Relaxed structures from a DFT study of an O vacancy holding one H in amorphous InGaZnO4 of low density (5.53 g/cm³)

They can include metastable forms and reference structures, such as a clean host or a free molecule. Learned potentials proposed many of the starting structures, and made any amorphous part.

A periodic cell (Ga24HIn24O95Zn24, charge -1), relaxed in r2SCAN:
168
Lattice="12.9385 0 0 0 12.9385 0 0 0 12.9385" pbc="T T T"
O 10.434 4.259 0.062
O 4.904 4.921 0.05
In 5.348 8.227 0.125
O 1.038 8.132 0.302
Ga 7.428 11.062 0.293
O 9.737 7.253 0.547
Ga 3.071 0.507 0.616
O 4.063 9.864 0.583
Ga 9.504 0.324 0.748
O 5.649 2.104 0.723
O 7.454 5.138 0.799
O 1.252 0.052 0.862
O 2.277 5.254 0.859
Zn 0.629 1.839 0.955
O 2.717 2.318 1.185
O 11.287 0.113 1.33
O 12.83 3.516 1.32
In 12.829 11.44 1.381
Zn 6.164 3.797 1.511
O 7.837 0.217 1.634
Zn 10.815 8.31 1.556
In 4.247 6.201 1.736
O 1.717 10.26 1.706
O 4.258 12.631 1.691
In 10.853 3.636 2.013
O 7.142 10.575 2.044
Ga 0.929 4.852 2.093
In 8.574 6.333 2.088
O 11.865 9.653 2.16
In 1.1 8.269 2.41
In 3.706 10.76 2.447
In 5.869 0.902 2.457
O 0.009 6.386 2.533
O 9.823 1.944 2.609
O 4.557 4.256 2.747
Ga 3.196 3.017 2.877
O 2.906 7.396 2.904
O 9.222 4.594 3.006
O 6.885 2.772 3.211
Zn 11.014 0.377 3.272
H 5.359 6.494 3.321
O 10.345 7.237 3.258
Ga 6.81 9.347 3.347
Zn 7.984 12.004 3.26
O 7.543 7.635 3.385
O 1.707 3.9 3.507
O 4.232 1.752 3.714
Ga 8.653 2.954 3.695
O 12.538 11.769 3.681
O 11.812 4.248 3.806
O 5.002 9.508 3.793
Ga 11.656 6.087 3.877
Ga 12.054 10.018 4
O 6.382 12.728 4.142
Zn 4.34 7.589 4.162
O 0.504 8.873 4.306
O 3.38 11.657 4.323
O 9.613 12.393 4.347
Zn 9.325 8.32 4.532
O 1.528 1.173 4.602
O 8.05 10.014 4.555
Ga 3.247 0.507 4.677
In 0.225 2.899 4.723
In 5.586 3.596 4.675
O 11.753 1.308 4.918
O 10.7 9.734 5.212
Zn 6.99 6.702 5.287
O 7.095 4.806 5.432
O 9.024 2.571 5.459
Zn 4.484 10.535 5.486
In 0.205 12.685 5.525
O 12.071 6.522 5.603
Ga 9.181 11.039 5.58
O 3.812 3.782 5.714
O 5.247 7.309 5.831
Zn 0.747 7.676 5.781
O 8.635 7.361 6.035
In 6.272 0.273 6.134
In 10.037 0.883 6.153
Zn 2.611 5.053 6.322
O 2.45 6.9 6.267
O 3.949 0.764 6.391
O 6.19 2.351 6.471
O 12.921 3.893 6.551
O 1.581 11.538 6.623
O 8.315 12.592 6.633
O 11.431 11.941 6.8
In 8.102 3.757 6.929
O 5.569 11.354 6.869
Ga 11.778 5.339 6.962
Ga 3.999 7.542 7.121
O 3.8 9.406 7.118
O 0.215 8.78 7.273
O 9.133 10.171 7.298
O 0.604 0.973 7.442
In 11.394 9.866 7.363
In 4.257 2.724 7.465
Ga 8.773 8.306 7.539
O 10.164 4.75 7.603
In 2.515 0.09 7.787
Zn 12.48 2.572 7.872
In 1.833 9.98 7.936
O 10.868 1.47 8.042
O 2.562 4.233 8.096
O 10.501 8.114 8.249
Zn 8.156 11.537 8.274
O 12.761 5.947 8.426
Ga 4.897 10.538 8.444
O 8.146 2.397 8.615
O 7.381 8.068 8.656
In 12.241 12.713 8.686
O 7.744 4.994 8.781
O 4.432 6.706 8.769
O 3.336 1.546 9.015
O 5.262 3.785 9.024
Zn 0.22 7.718 9.015
O 3.276 11.413 8.961
Ga 1.124 4.854 9.069
Zn 6.426 6.412 9.136
O 12.644 10.662 9.128
O 2.044 8.391 9.241
Ga 9.559 5.042 9.338
O 6.52 11.154 9.359
O 0.225 3.317 9.633
Ga 6.881 3.224 9.665
Zn 3.759 4.776 9.707
In 9.638 1.501 9.817
O 4.939 9.235 9.805
O 8.589 12.585 9.882
Ga 3.635 7.949 10.043
O 0.986 0.029 10.091
Ga 10.373 8.197 10.109
O 2.151 5.741 10.325
O 10.15 3.545 10.388
In 7.075 9.133 10.395
O 11.062 0.033 10.456
O 6.283 1.447 10.455
In 1.697 1.958 10.454
O 9.907 6.436 10.507
O 9.28 9.627 10.464
Ga 6.837 12.602 10.476
O 12.164 8.399 10.625
Zn 4.452 1.741 10.741
Zn 2.587 11.884 10.754
Ga 12.912 10.077 10.924
O 3.22 3.253 11.095
O 6.325 6.908 11.096
Zn 9.908 11.408 11.114
O 7.239 3.95 11.33
O 1.754 10.308 11.427
In 11.982 3.668 11.544
Zn 12.572 0.046 11.716
O 3.255 0.488 11.724
O 12.57 5.608 11.862
O 3.338 7.806 11.855
O 0.105 1.938 11.974
Zn 8.878 3.528 12.213
Ga 6.484 5.443 12.166
In 1.525 6.451 12.159
O 12.165 11.141 12.237
O 6.491 12.326 12.226
O 8.96 1.549 12.299
Zn 10.772 6.181 12.314
O 6.889 9.491 12.381
Zn 7.009 1.268 12.665
Zn 3.408 3.739 12.915
Ga 2.413 9.364 12.865
O 9.195 11.561 12.894

A periodic cell (Ga24HIn24O95Zn24, charge -1), relaxed in HSE06:
168
Lattice="12.9385 0 0 0 12.9385 0 0 0 12.9385" pbc="T T T"
O 10.434 4.237 0.057
O 4.908 4.888 0.062
In 5.308 8.208 0.101
O 1.06 8.118 0.317
Ga 7.421 11.01 0.268
Ga 3.07 0.505 0.623
O 9.755 7.239 0.566
O 4.051 9.851 0.594
Ga 9.503 0.268 0.725
O 5.683 2.09 0.76
O 7.426 5.17 0.829
O 1.255 0.058 0.89
Zn 0.65 1.856 0.941
O 2.268 5.251 0.856
O 2.729 2.318 1.188
O 11.262 0.085 1.339
O 12.823 3.517 1.331
In 12.834 11.444 1.384
Zn 6.167 3.796 1.532
O 7.863 0.226 1.645
Zn 10.826 8.309 1.573
In 4.271 6.198 1.735
O 1.716 10.254 1.715
O 4.264 12.631 1.689
In 10.851 3.645 2.014
O 7.155 10.562 2.022
Ga 0.927 4.846 2.098
In 8.58 6.34 2.088
O 11.846 9.687 2.157
In 1.139 8.256 2.418
In 3.702 10.771 2.439
In 5.867 0.906 2.481
O 0.032 6.39 2.544
O 9.849 1.976 2.655
O 4.562 4.263 2.77
Ga 3.205 3.023 2.875
O 2.923 7.369 2.908
O 9.225 4.607 3.001
O 6.892 2.776 3.248
Zn 11.006 0.384 3.276
H 5.399 6.492 3.308
O 10.36 7.24 3.268
Ga 6.821 9.351 3.335
Zn 7.987 11.997 3.255
O 7.559 7.647 3.375
O 1.703 3.879 3.502
O 4.22 1.75 3.717
Ga 8.665 2.974 3.713
O 12.548 11.772 3.695
O 11.825 4.26 3.793
O 5.016 9.523 3.776
Ga 11.674 6.096 3.878
Ga 12.063 10.023 3.989
Zn 4.368 7.602 4.144
O 6.388 12.732 4.141
O 0.496 8.859 4.286
O 3.389 11.669 4.311
O 9.615 12.407 4.362
Zn 9.33 8.328 4.531
O 8.065 10.044 4.524
O 1.517 1.178 4.633
Ga 3.233 0.513 4.683
In 0.212 2.902 4.72
In 5.595 3.598 4.694
O 11.755 1.31 4.931
O 10.711 9.744 5.208
Zn 6.992 6.699 5.295
O 9.026 2.59 5.481
O 7.087 4.803 5.471
Zn 4.497 10.549 5.473
In 0.194 12.69 5.531
O 12.082 6.508 5.607
Ga 9.195 11.044 5.575
O 3.844 3.793 5.744
O 5.252 7.328 5.826
Zn 0.747 7.678 5.78
O 8.624 7.392 6.036
In 6.278 0.276 6.123
In 10.031 0.893 6.141
Zn 2.632 5.061 6.345
O 2.46 6.907 6.269
O 3.936 0.769 6.393
O 6.186 2.333 6.479
O 12.898 3.879 6.545
O 1.572 11.548 6.624
O 8.313 12.607 6.624
O 11.436 11.935 6.805
In 8.1 3.756 6.948
O 5.571 11.373 6.868
Ga 11.781 5.335 6.967
Ga 4.004 7.558 7.112
O 3.802 9.421 7.107
O 0.217 8.802 7.26
O 9.126 10.182 7.286
In 11.398 9.874 7.352
O 0.597 0.958 7.463
In 4.267 2.713 7.472
Ga 8.772 8.325 7.54
O 10.165 4.761 7.614
In 2.509 0.095 7.776
Zn 12.481 2.563 7.874
In 1.841 9.985 7.913
O 10.863 1.459 8.027
O 2.549 4.237 8.106
O 10.498 8.147 8.245
Zn 8.131 11.546 8.252
O 12.774 5.956 8.417
Ga 4.888 10.555 8.434
O 8.142 2.407 8.632
O 7.397 8.062 8.668
In 12.239 12.703 8.682
O 7.743 4.986 8.787
O 4.427 6.717 8.757
O 3.267 11.423 8.947
O 3.315 1.548 9.004
O 5.256 3.764 9.039
Zn 0.217 7.737 9.002
Ga 1.12 4.863 9.082
Zn 6.428 6.413 9.147
O 12.635 10.667 9.129
O 2.046 8.408 9.218
Ga 9.553 5.032 9.344
O 6.509 11.163 9.359
O 0.223 3.323 9.635
Ga 6.873 3.214 9.687
Zn 3.747 4.768 9.704
In 9.642 1.492 9.784
O 4.94 9.236 9.775
O 8.578 12.593 9.862
Ga 3.629 7.959 10.023
O 0.973 0.038 10.1
Ga 10.368 8.201 10.102
O 2.144 5.747 10.338
O 11.05 0.025 10.433
In 1.681 1.958 10.443
O 10.16 3.527 10.382
In 7.057 9.139 10.379
O 6.265 1.438 10.456
O 9.918 6.436 10.493
O 9.258 9.615 10.458
Ga 6.836 12.611 10.471
O 12.155 8.416 10.616
Zn 4.428 1.728 10.729
Zn 2.573 11.886 10.745
Ga 12.909 10.089 10.921
O 3.193 3.24 11.092
O 6.305 6.879 11.103
Zn 9.873 11.409 11.079
O 7.257 3.949 11.34
O 1.749 10.306 11.427
In 11.984 3.671 11.543
Zn 12.553 0.055 11.702
O 3.252 0.476 11.733
O 3.331 7.822 11.832
O 12.572 5.598 11.871
O 0.098 1.947 11.968
Zn 8.902 3.473 12.188
Ga 6.482 5.426 12.182
In 1.522 6.446 12.168
O 12.187 11.152 12.243
O 6.508 12.296 12.216
O 8.963 1.508 12.299
Zn 10.756 6.163 12.306
O 6.855 9.455 12.361
Zn 7.022 1.213 12.715
Zn 3.387 3.747 12.906
Ga 2.407 9.366 12.863
O 9.181 11.522 12.871

A periodic cell (Ga24HIn24O95Zn24, charge +1), relaxed in r2SCAN:
168
Lattice="12.9385 0 0 0 12.9385 0 0 0 12.9385" pbc="T T T"
O 10.414 4.302 0.041
In 5.292 8.238 0.005
O 1.063 8.11 0.282
Ga 7.37 11.085 0.276
O 9.782 7.288 0.491
Ga 3.034 0.483 0.59
O 4.051 9.845 0.591
Ga 9.482 0.337 0.683
O 5.647 2.298 0.688
O 7.26 5.333 0.846
O 1.23 0.094 0.862
Zn 0.708 1.925 0.905
O 2.212 5.305 0.875
O 2.785 2.334 1.165
O 11.244 0.101 1.292
O 12.821 3.553 1.288
In 12.813 11.465 1.359
O 7.777 0.364 1.545
In 4.076 6.173 1.464
Zn 10.827 8.361 1.5
O 4.283 12.661 1.637
Zn 6.318 3.88 1.658
O 1.707 10.282 1.668
In 10.848 3.589 1.96
In 8.675 6.311 1.987
Ga 0.878 4.903 2.082
O 7.127 10.703 2.072
O 11.895 9.646 2.157
In 5.822 0.96 2.418
H 6.37 7.337 2.372
In 1.092 8.28 2.378
In 3.677 10.807 2.42
O 12.883 6.438 2.53
O 9.821 1.921 2.611
O 4.613 4.458 2.695
Ga 3.224 3.182 2.81
O 2.95 7.387 2.844
O 9.182 4.553 2.918
O 7.121 7.625 2.933
Zn 11.021 0.361 3.243
O 6.89 2.786 3.229
O 10.232 7.227 3.241
Zn 7.994 12.185 3.165
Ga 6.726 9.489 3.362
O 1.705 3.967 3.483
O 12.544 11.79 3.649
O 4.241 1.89 3.658
Ga 8.68 2.932 3.703
O 11.775 4.251 3.762
O 4.923 9.547 3.811
Ga 11.601 6.081 3.851
Ga 12.094 10.041 3.99
O 6.382 12.792 4.107
Zn 4.024 7.714 4.292
O 0.555 8.901 4.286
O 3.372 11.771 4.259
O 9.587 12.319 4.264
Ga 3.24 0.625 4.611
O 1.508 1.224 4.56
O 8.067 9.762 4.562
In 0.207 2.918 4.679
In 5.606 3.569 4.724
Zn 9.471 8.285 4.65
O 11.738 1.301 4.888
O 10.73 9.743 5.195
O 7.13 4.792 5.444
O 9.024 2.53 5.458
Zn 4.375 10.647 5.488
Ga 9.107 10.999 5.499
In 0.221 12.708 5.497
Zn 6.93 6.647 5.646
O 11.993 6.553 5.572
O 3.83 3.848 5.691
O 5.159 7.23 5.71
Zn 0.692 7.682 5.763
In 6.253 0.304 6.114
In 10.059 0.839 6.148
O 2.481 6.961 6.1
O 8.623 7.327 6.053
O 3.948 0.838 6.322
Zn 2.595 5.098 6.301
O 6.193 2.373 6.498
O 12.912 3.91 6.506
O 1.611 11.526 6.55
O 8.297 12.568 6.558
O 11.44 11.967 6.778
In 8.136 3.721 6.942
Ga 11.769 5.344 6.937
O 5.522 11.405 6.852
Ga 3.981 7.556 7.107
O 3.809 9.414 7.071
O 0.193 8.793 7.247
O 9.111 10.172 7.239
O 0.618 0.967 7.411
In 11.384 9.903 7.35
In 4.229 2.789 7.463
Ga 8.767 8.328 7.548
O 10.153 4.759 7.581
In 2.539 0.089 7.704
Zn 12.504 2.579 7.836
In 1.814 9.991 7.908
O 10.88 1.482 8.027
O 2.584 4.269 8.061
O 10.492 8.142 8.231
Zn 8.143 11.547 8.227
O 12.791 5.965 8.368
Ga 4.887 10.551 8.43
O 8.143 2.399 8.631
O 7.336 8.087 8.608
O 4.455 6.737 8.717
In 12.252 12.73 8.676
O 7.734 5.005 8.78
O 3.254 11.419 8.917
O 3.311 1.543 8.954
O 5.255 3.806 9.044
Ga 1.147 4.874 9.036
Zn 0.198 7.735 8.995
Zn 6.412 6.422 9.135
O 12.658 10.672 9.098
O 2.055 8.357 9.156
Ga 9.556 5.06 9.316
O 6.514 11.161 9.332
O 0.245 3.333 9.597
Ga 6.876 3.24 9.668
In 9.648 1.492 9.798
O 4.92 9.258 9.802
O 8.586 12.578 9.838
Zn 3.762 4.696 9.861
Ga 3.628 7.946 9.999
O 0.962 0.033 10.099
Ga 10.359 8.216 10.093
O 2.182 5.745 10.3
O 11.05 0.016 10.44
In 1.678 1.953 10.441
O 10.164 3.557 10.354
In 7.064 9.151 10.375
O 9.246 9.633 10.441
O 6.293 1.459 10.465
O 9.891 6.456 10.479
Ga 6.848 12.604 10.455
Zn 4.428 1.61 10.601
O 12.147 8.415 10.603
Zn 2.558 11.869 10.711
Ga 12.894 10.093 10.903
O 3.246 3.15 11.1
O 6.35 6.988 11.106
Zn 9.879 11.412 11.096
O 7.26 3.968 11.342
O 1.745 10.283 11.382
In 11.997 3.686 11.503
Zn 12.543 0.06 11.716
O 3.264 0.434 11.705
O 12.577 5.624 11.784
O 3.36 7.823 11.825
O 0.086 1.95 11.956
Zn 8.945 3.509 12.101
Ga 6.454 5.457 12.107
In 1.54 6.412 12.136
O 8.955 1.546 12.223
O 12.156 11.142 12.228
O 6.455 12.357 12.204
Zn 10.807 6.208 12.251
O 6.861 9.498 12.389
Zn 6.972 1.318 12.616
O 4.737 5.049 12.617
Ga 2.393 9.379 12.844
Zn 3.98 3.325 12.864
O 9.139 11.569 12.877

A periodic cell (Ga24HIn24O95Zn24, charge +1), relaxed in HSE06:
168
Lattice="12.9385 0 0 0 12.9385 0 0 0 12.9385" pbc="T T T"
O 10.424 4.276 0.037
In 5.267 8.226 0
O 1.088 8.092 0.296
Ga 7.366 11.055 0.255
O 9.803 7.267 0.51
Ga 3.026 0.475 0.592
O 4.039 9.831 0.604
Ga 9.475 0.309 0.662
O 5.655 2.288 0.707
O 1.226 0.094 0.873
Zn 0.723 1.938 0.891
O 2.206 5.31 0.883
O 7.262 5.331 0.859
O 2.788 2.326 1.174
O 11.219 0.083 1.297
O 12.819 3.547 1.315
In 12.811 11.466 1.357
In 4.074 6.16 1.468
Zn 10.831 8.357 1.522
O 7.79 0.389 1.55
O 4.28 12.662 1.638
Zn 6.306 3.882 1.674
O 1.702 10.275 1.674
In 10.849 3.596 1.964
In 8.681 6.309 1.984
Ga 0.878 4.897 2.094
O 7.144 10.708 2.053
O 11.877 9.674 2.153
H 6.389 7.362 2.311
In 5.814 0.965 2.424
In 1.124 8.267 2.384
In 3.666 10.816 2.412
O 12.902 6.439 2.545
O 9.84 1.947 2.641
O 4.605 4.456 2.699
Ga 3.226 3.181 2.816
O 9.187 4.562 2.918
O 2.968 7.377 2.852
O 7.129 7.644 2.881
Zn 11.013 0.36 3.245
O 10.236 7.222 3.249
Zn 7.995 12.194 3.154
O 6.893 2.795 3.251
Ga 6.743 9.496 3.337
O 1.702 3.95 3.486
O 4.233 1.886 3.665
Ga 8.688 2.945 3.714
O 12.551 11.793 3.661
O 11.784 4.26 3.755
O 4.943 9.569 3.791
Ga 11.613 6.086 3.855
Ga 12.102 10.045 3.979
O 6.385 12.806 4.099
O 3.377 11.78 4.247
Zn 4.072 7.746 4.268
O 0.545 8.887 4.268
O 9.582 12.324 4.267
O 8.077 9.776 4.539
Ga 3.226 0.628 4.618
O 1.496 1.229 4.587
In 0.193 2.919 4.68
In 5.622 3.545 4.75
Zn 9.476 8.291 4.654
O 11.736 1.3 4.899
O 10.74 9.75 5.191
O 9.022 2.539 5.471
O 7.12 4.776 5.49
Zn 4.39 10.663 5.475
Ga 9.117 10.999 5.49
In 0.21 12.711 5.502
O 12.002 6.54 5.576
O 3.865 3.851 5.717
Zn 6.927 6.627 5.677
O 5.168 7.253 5.712
Zn 0.695 7.685 5.763
In 6.262 0.298 6.101
In 10.056 0.843 6.142
O 2.483 6.963 6.125
O 8.607 7.355 6.056
O 3.931 0.837 6.326
Zn 2.635 5.107 6.32
O 6.187 2.342 6.506
O 12.882 3.891 6.504
O 8.3 12.577 6.546
O 1.598 11.537 6.553
O 5.527 11.42 6.849
O 11.438 11.964 6.782
Ga 11.771 5.339 6.943
In 8.149 3.716 6.962
Ga 3.984 7.577 7.098
O 3.809 9.432 7.059
O 0.195 8.814 7.237
O 9.107 10.183 7.225
In 11.389 9.912 7.341
O 0.606 0.951 7.429
In 4.235 2.775 7.47
Ga 8.765 8.348 7.55
O 10.152 4.77 7.592
In 2.527 0.094 7.696
Zn 12.499 2.567 7.84
In 1.821 9.996 7.887
O 10.87 1.469 8.019
O 2.58 4.264 8.07
O 10.489 8.175 8.229
Zn 8.127 11.555 8.208
O 12.802 5.969 8.36
Ga 4.881 10.569 8.422
O 8.143 2.413 8.648
O 7.353 8.086 8.624
O 4.454 6.759 8.705
In 12.246 12.721 8.675
O 7.732 5.003 8.784
O 3.294 1.542 8.946
O 3.246 11.429 8.902
O 5.25 3.788 9.05
Ga 1.146 4.878 9.039
Zn 0.2 7.75 8.983
O 2.057 8.379 9.143
O 12.647 10.679 9.098
Zn 6.412 6.43 9.15
Ga 9.547 5.055 9.323
O 6.508 11.173 9.328
O 0.25 3.335 9.596
Ga 6.868 3.236 9.684
In 9.649 1.488 9.78
O 4.924 9.265 9.777
O 8.582 12.585 9.82
Zn 3.745 4.668 9.865
Ga 3.627 7.961 9.984
O 0.953 0.044 10.104
Ga 10.356 8.221 10.088
O 10.173 3.548 10.349
O 2.175 5.738 10.311
O 11.043 0.017 10.425
In 1.668 1.955 10.433
In 7.049 9.155 10.369
O 9.23 9.623 10.442
Ga 6.854 12.611 10.45
O 6.281 1.452 10.468
O 9.906 6.457 10.467
Zn 4.412 1.582 10.591
O 12.141 8.429 10.593
Zn 2.543 11.867 10.701
Ga 12.892 10.101 10.899
O 3.237 3.125 11.105
O 6.341 6.972 11.115
Zn 9.857 11.413 11.073
O 7.27 3.975 11.345
O 1.738 10.281 11.387
In 11.996 3.687 11.495
Zn 12.533 0.07 11.705
O 3.265 0.414 11.714
O 12.585 5.608 11.8
O 3.36 7.833 11.805
O 0.085 1.965 11.95
Zn 8.954 3.48 12.094
Ga 6.455 5.45 12.124
In 1.541 6.4 12.143
O 8.952 1.526 12.215
Zn 10.799 6.188 12.244
O 12.173 11.152 12.23
O 6.469 12.341 12.194
O 6.831 9.481 12.374
Zn 6.972 1.292 12.636
O 4.747 5.026 12.64
Ga 2.39 9.376 12.842
Zn 3.984 3.307 12.865
O 9.126 11.552 12.858

A periodic cell (Ga24HIn24O95Zn24, charge +1), relaxed in r2SCAN:
168
Lattice="12.9385 0 0 0 12.9385 0 0 0 12.9385" pbc="T T T"
O 4.87 4.78 0.027
In 5.294 8.191 0.012
O 10.395 4.239 0.055
O 1.067 8.136 0.31
Ga 7.419 10.983 0.311
Ga 3.096 0.545 0.633
O 9.748 7.239 0.608
O 4.088 9.801 0.619
Ga 9.514 0.225 0.738
O 5.679 2.067 0.732
O 2.212 5.269 0.803
O 1.29 0.071 0.911
O 7.156 5.515 0.94
Zn 0.64 1.838 0.959
O 2.742 2.362 1.227
H 6.498 6.19 1.231
O 11.288 0.084 1.331
O 12.817 3.515 1.284
In 12.861 11.457 1.391
Zn 6.014 3.761 1.545
Zn 10.843 8.351 1.526
O 7.841 0.159 1.621
In 4.054 6.206 1.578
O 1.753 10.263 1.703
O 4.289 12.636 1.679
In 10.842 3.582 1.989
Ga 0.876 4.859 2.075
O 7.093 10.509 2.068
In 8.682 6.396 2.232
O 11.932 9.63 2.174
In 1.085 8.289 2.409
In 5.888 0.885 2.475
O 12.929 6.415 2.518
In 3.735 10.784 2.451
O 9.813 1.915 2.628
O 4.554 4.458 2.801
Ga 3.216 3.127 2.905
O 9.176 4.544 2.908
O 2.903 7.338 2.921
O 6.863 2.8 3.197
Zn 7.975 11.952 3.242
Zn 11.012 0.353 3.273
O 10.345 7.269 3.319
O 7.229 7.465 3.323
Ga 6.762 9.274 3.38
O 1.692 3.961 3.501
O 4.259 1.835 3.694
Ga 8.641 2.928 3.693
O 12.568 11.774 3.675
O 11.8 4.254 3.765
O 4.947 9.494 3.837
Ga 11.679 6.087 3.883
Ga 12.102 10.031 4.019
O 6.403 12.72 4.155
Zn 4.051 7.704 4.319
O 0.557 8.883 4.319
O 3.398 11.724 4.302
O 9.606 12.336 4.32
O 8.093 9.885 4.53
O 1.536 1.213 4.593
Ga 3.262 0.576 4.652
In 0.213 2.908 4.709
In 5.624 3.576 4.733
Zn 9.441 8.332 4.658
O 11.76 1.295 4.905
O 10.75 9.744 5.232
Zn 6.997 6.687 5.278
O 7.142 4.794 5.445
O 9.015 2.543 5.454
Zn 4.459 10.612 5.496
In 0.238 12.695 5.521
O 12.06 6.524 5.609
Ga 9.159 11.01 5.565
O 3.829 3.785 5.71
O 5.19 7.18 5.717
Zn 0.734 7.67 5.794
In 6.284 0.282 6.148
In 10.052 0.852 6.133
O 2.504 6.939 6.148
O 8.627 7.338 6.051
Zn 2.638 5.08 6.29
O 3.973 0.793 6.365
O 6.208 2.357 6.508
O 12.899 3.892 6.537
O 1.621 11.521 6.599
O 8.325 12.566 6.614
O 11.461 11.936 6.797
In 8.136 3.739 6.948
O 5.566 11.373 6.883
Ga 11.764 5.334 6.968
Ga 4.037 7.525 7.106
O 3.845 9.383 7.107
O 0.225 8.776 7.274
O 9.129 10.142 7.282
O 0.64 0.96 7.439
In 11.406 9.871 7.379
In 4.258 2.736 7.479
O 10.143 4.755 7.612
Ga 8.784 8.281 7.564
In 2.558 0.072 7.757
Zn 12.499 2.554 7.85
In 1.848 9.973 7.932
O 10.889 1.453 8.015
O 2.572 4.263 8.064
O 10.517 8.106 8.257
Zn 8.169 11.523 8.259
O 12.76 5.946 8.416
Ga 4.908 10.527 8.449
O 8.156 2.372 8.627
O 4.451 6.694 8.74
O 7.392 8.035 8.682
In 12.274 12.695 8.674
O 7.737 4.957 8.848
O 3.348 1.532 9.001
Ga 1.121 4.844 9.043
Zn 0.225 7.718 9.005
O 3.288 11.398 8.958
O 5.268 3.766 9.081
Zn 6.428 6.395 9.136
O 12.675 10.644 9.127
O 2.064 8.367 9.215
Ga 9.565 5.03 9.358
O 6.536 11.132 9.355
O 0.229 3.309 9.617
Ga 6.898 3.189 9.689
Zn 3.746 4.774 9.696
In 9.667 1.449 9.767
O 4.958 9.219 9.816
O 8.598 12.553 9.871
Ga 3.647 7.939 10.023
O 0.992 0.003 10.098
Ga 10.398 8.183 10.118
O 2.136 5.744 10.307
In 1.688 1.931 10.421
O 10.174 3.506 10.374
In 7.103 9.176 10.376
O 11.074 12.929 10.436
O 6.294 1.429 10.486
O 9.895 6.431 10.522
O 9.291 9.609 10.459
Ga 6.853 12.586 10.476
O 12.191 8.389 10.637
Zn 4.451 1.737 10.726
Zn 2.607 11.891 10.756
Ga 12.936 10.079 10.926
O 3.189 3.248 11.044
O 6.21 6.852 11.124
Zn 9.905 11.392 11.112
O 7.292 3.893 11.404
O 1.789 10.296 11.417
In 12.008 3.657 11.539
Zn 12.571 0.037 11.707
O 3.258 0.504 11.736
O 3.354 7.787 11.844
O 12.526 5.607 11.87
O 0.115 1.923 11.971
Zn 8.986 3.356 12.111
Ga 6.366 5.321 12.053
In 1.447 6.495 12.091
O 6.505 12.245 12.217
O 8.974 1.429 12.279
Zn 10.719 6.15 12.327
O 12.204 11.135 12.253
O 6.902 9.39 12.393
Zn 7.02 1.183 12.694
Zn 3.271 3.718 12.853
Ga 2.416 9.395 12.885
O 9.198 11.457 12.91
